Relaxed surfaces of Dy5AuTl4 (P4/mmm)

Miller indices refer to the conventional cell with roughly a = 3.5 Å, c = 19.9 Å. A slab's termination, or an adsorbate's site, needn't be the most stable one. Unless it was free, the lattice is the bulk crystal's, which may come from another functional.

A (110) slab (5 Au, 25 Dy and 20 Tl atoms), relaxed in PBEsol:
50
Lattice="5.0161 0 0 0 19.9431 0 0 0 25.3722" pbc="T T F"
Tl 2.508 6.088 7.604
Dy 0 8.22 7.605
Dy 0 11.723 7.605
Tl 2.508 13.855 7.604
Dy 0 0 7.699
Tl 2.508 2.024 7.67
Dy 0 4.063 7.696
Dy 0 15.88 7.696
Tl 2.508 17.919 7.67
Au 2.508 9.972 7.868
Au 0 9.972 9.986
Tl 0 6.206 10.103
Tl 0 13.738 10.103
Tl 0 2.07 10.189
Dy 2.508 4.156 10.222
Dy 2.508 8.255 10.184
Dy 2.508 11.688 10.184
Dy 2.508 15.787 10.222
Tl 0 17.874 10.189
Dy 2.508 0 10.252
Dy 0 0 12.686
Tl 2.508 2.086 12.686
Dy 0 4.165 12.686
Tl 2.508 6.203 12.686
Dy 0 8.247 12.686
Au 2.508 9.972 12.686
Dy 0 11.696 12.686
Tl 2.508 13.74 12.686
Dy 0 15.778 12.686
Tl 2.508 17.858 12.686
Dy 2.508 0 15.12
Dy 2.508 4.156 15.15
Dy 2.508 15.787 15.15
Tl 0 2.07 15.183
Dy 2.508 8.255 15.188
Dy 2.508 11.688 15.188
Tl 0 17.874 15.183
Tl 0 6.206 15.269
Tl 0 13.738 15.269
Au 0 9.972 15.386
Au 2.508 9.972 17.504
Dy 0 0 17.673
Tl 2.508 2.024 17.703
Dy 0 4.063 17.676
Dy 0 15.88 17.676
Tl 2.508 17.919 17.703
Tl 2.508 6.088 17.768
Dy 0 8.22 17.767
Dy 0 11.723 17.767
Tl 2.508 13.855 17.768

A (105) slab (4 Au, 20 Dy and 16 Tl atoms), relaxed in PBEsol with the first 20 atoms held:
40
Lattice="3.5469 0 0 0 26.6879 0 0 0 23.6415" pbc="T T F"
Dy 0 6.388 10.321
Tl 1.773 9.121 10.378
Dy 0 11.822 10.406
Au 1.773 3.916 10.495
Tl 1.773 14.544 10.454
Dy 0 17.26 10.495
Tl 1.773 19.976 10.537
Dy 0 22.698 10.584
Tl 1.773 25.399 10.613
Dy 0 1.444 10.67
Dy 0 4.031 12.971
Tl 1.773 6.764 13.028
Au 1.773 1.559 13.146
Dy 0 9.465 13.057
Tl 1.773 12.187 13.104
Dy 0 14.903 13.146
Tl 1.773 17.619 13.188
Dy 0 20.341 13.235
Tl 1.773 23.042 13.264
Dy 0 25.775 13.321
Tl 1.773 11.316 7.549
Dy 0 8.677 7.656
Tl 1.773 16.736 7.676
Tl 1.773 1 7.79
Dy 0 14.084 7.781
Tl 1.773 22.205 7.755
Dy 0 19.541 7.875
Dy 0 3.78 8.041
Au 1.773 6.265 8.042
Dy 0 25.018 7.953
Dy 0 1.695 15.601
Au 1.773 25.898 15.6
Dy 0 7.145 15.688
Dy 0 12.621 15.766
Tl 1.773 4.475 15.851
Tl 1.773 9.957 15.887
Dy 0 18.079 15.86
Tl 1.773 15.426 15.965
Dy 0 23.486 15.985
Tl 1.773 20.847 16.093

A (111) slab (10 Au, 50 Dy and 40 Tl atoms), relaxed in PBEsol:
100
Lattice="10.0322 0 0 2.508 20.1002 0 0 0 27.7822" pbc="T T F"
Dy 10.03 0.164 7.945
Tl 2.447 2.089 8.092
Tl 7.58 2.089 8.088
Dy 5.023 4.052 8.291
Dy 10.026 4.17 8.259
Tl 2.525 6.087 8.375
Tl 7.507 6.107 8.377
Dy 10.036 8.133 8.645
Dy 5.011 8.158 8.659
Dy 5.029 11.621 9.044
Au 2.507 9.848 9.12
Au 7.524 9.835 9.117
Dy 10.018 11.623 9.06
Tl 2.512 13.71 9.293
Tl 7.52 13.78 9.298
Dy 4.986 15.734 9.645
Dy 10.063 15.713 9.611
Tl 2.502 17.679 9.647
Tl 7.533 17.587 9.856
Dy 5.132 19.672 10.1
Dy 9.925 19.685 10.099
Tl 5.019 1.627 10.287
Tl 10.033 1.74 10.513
Dy 2.522 3.777 10.787
Dy 7.513 3.777 10.791
Tl 5.016 5.828 10.902
Tl 10.032 5.848 10.93
Dy 2.516 7.864 11.222
Dy 7.515 7.87 11.221
Au 5.017 9.635 11.239
Au 10.029 9.589 11.215
Dy 2.502 11.29 11.604
Dy 7.528 11.304 11.597
Tl 4.997 13.339 11.757
Tl 10.049 13.345 11.778
Dy 2.504 15.455 12.123
Dy 7.528 15.37 12.174
Tl 10.002 17.444 12.356
Tl 5.044 17.45 12.401
Dy 2.512 19.502 12.631
Dy 7.524 19.583 12.66
Tl 2.485 1.408 12.922
Tl 7.551 1.404 12.93
Dy 5.011 3.512 13.206
Dy 10.037 3.567 13.23
Tl 7.507 5.531 13.447
Tl 2.524 5.517 13.471
Dy 5.018 7.567 13.701
Dy 10.03 7.565 13.704
Au 2.508 9.268 13.891
Au 7.524 9.268 13.891
Dy 5.018 10.971 14.078
Dy 10.031 10.969 14.081
Tl 2.492 13.019 14.312
Tl 7.541 13.004 14.335
Dy 5.011 14.968 14.552
Dy 10.037 15.024 14.576
Tl 2.531 17.127 14.86
Tl 7.498 17.131 14.852
Dy 10.032 19.052 15.122
Dy 5.012 19.134 15.151
Tl 5.046 1.091 15.426
Tl 10.004 1.085 15.381
Dy 7.52 3.166 15.608
Dy 2.512 3.08 15.659
Tl 4.999 5.19 16.004
Tl 10.051 5.196 16.025
Dy 2.514 7.246 16.178
Dy 7.52 7.231 16.185
Au 10.031 8.9 16.543
Au 5.019 8.946 16.568
Dy 2.5 10.671 16.56
Dy 7.534 10.665 16.561
Tl 5.016 12.687 16.852
Tl 10.032 12.707 16.88
Dy 2.494 14.759 16.995
Dy 7.535 14.758 16.992
Tl 5.015 16.795 17.269
Tl 10.03 16.908 17.495
Dy 2.392 18.964 17.682
Dy 7.631 18.951 17.683
Tl 7.515 0.948 17.926
Tl 2.514 0.857 18.135
Dy 10.062 2.802 18.137
Dy 4.985 2.823 18.171
Tl 2.504 4.826 18.489
Tl 7.528 4.756 18.484
Dy 5.03 6.912 18.722
Dy 10.019 6.915 18.738
Au 2.509 8.688 18.662
Au 7.525 8.7 18.665
Dy 5.012 10.403 19.137
Dy 10.037 10.378 19.123
Tl 2.491 12.449 19.407
Tl 7.541 12.428 19.406
Dy 5.022 14.366 19.523
Dy 10.025 14.484 19.491
Tl 2.569 16.447 19.69
Tl 7.468 16.447 19.695
Dy 5.018 18.372 19.837

A (001) slab (1 Au, 5 Dy and 4 Tl atoms), relaxed in PBEsol with the first 4 atoms held:
10
Lattice="3.5469 0 0 0 3.5469 0 0 0 33.2026" pbc="T T F"
Dy 0 0 13.83
Tl 1.773 1.773 15.887
Dy 0 0 17.953
Tl 1.773 1.773 19.99
Tl 1.773 1.773 7.902
Dy 0 0 9.799
Tl 1.773 1.773 11.806
Dy 0 0 22.072
Au 1.773 1.773 23.948
Dy 0 0 25.472

A (215) slab (7 Au, 35 Dy and 28 Tl atoms), relaxed in PBEsol:
70
Lattice="7.9311 0 0 0 21.4623 0 0 0 24.3783" pbc="T T F"
Dy 0.048 10.858 7.736
Tl 5.6 8.478 7.757
Tl 7.173 16.762 7.839
Tl 0.802 4.104 7.855
Dy 3.267 6.254 7.888
Tl 3.945 21.163 7.906
Dy 6.462 1.824 7.981
Dy 5.001 14.3 7.953
Dy 1.7 18.831 7.984
Au 2.578 12.405 8.052
Tl 2.336 9.033 8.845
Tl 4.06 17.103 8.955
Tl 0.884 0.147 9.077
Tl 5.618 4.607 9.065
Dy 1.517 14.848 9.122
Dy 6.287 19.464 9.149
Dy 3.126 2.43 9.221
Dy 7.92 6.833 9.166
Dy 4.771 11.056 9.317
Au 7.049 12.912 9.505
Tl 7.21 9.527 10.607
Au 3.997 13.779 10.629
Tl 5.473 0.721 10.709
Tl 2.326 5.174 10.656
Dy 4.717 7.345 10.728
Dy 1.605 11.727 10.682
Tl 0.703 17.752 10.681
Dy 0.003 2.883 10.809
Dy 3.186 19.864 10.845
Dy 6.379 15.507 10.858
Dy 3.168 16.203 12.074
Tl 5.623 18.358 12.132
Tl 2.395 1.281 12.207
Dy 4.759 3.517 12.189
Tl 7.122 5.753 12.171
Dy 1.6 7.943 12.189
Tl 3.894 10.138 12.247
Au 0.793 14.248 12.189
Dy 7.917 20.553 12.19
Dy 6.349 12.293 12.304
Dy 6.332 8.632 13.534
Dy 3.139 12.989 13.52
Dy 1.584 4.151 13.57
Tl 7.192 1.86 13.722
Tl 4.044 6.313 13.669
Tl 0.884 10.745 13.697
Au 5.52 14.717 13.749
Dy 7.912 16.769 13.696
Dy 4.801 21.151 13.65
Tl 2.308 18.969 13.771
Au 2.468 15.584 14.873
Dy 4.747 17.441 15.061
Dy 1.598 0.201 15.212
Dy 6.392 4.604 15.158
Dy 3.23 9.032 15.229
Tl 3.899 2.427 15.313
Tl 0.702 6.887 15.302
Dy 0.069 13.648 15.256
Tl 5.458 11.393 15.424
Tl 7.181 19.464 15.533
Au 6.94 16.092 16.326
Dy 3.055 5.21 16.397
Dy 7.817 9.666 16.395
Dy 4.517 14.196 16.426
Dy 6.25 0.78 16.49
Tl 0.784 2.93 16.524
Tl 5.573 7.333 16.472
Tl 2.344 11.735 16.539
Dy 1.538 17.638 16.642
Tl 3.917 20.019 16.621
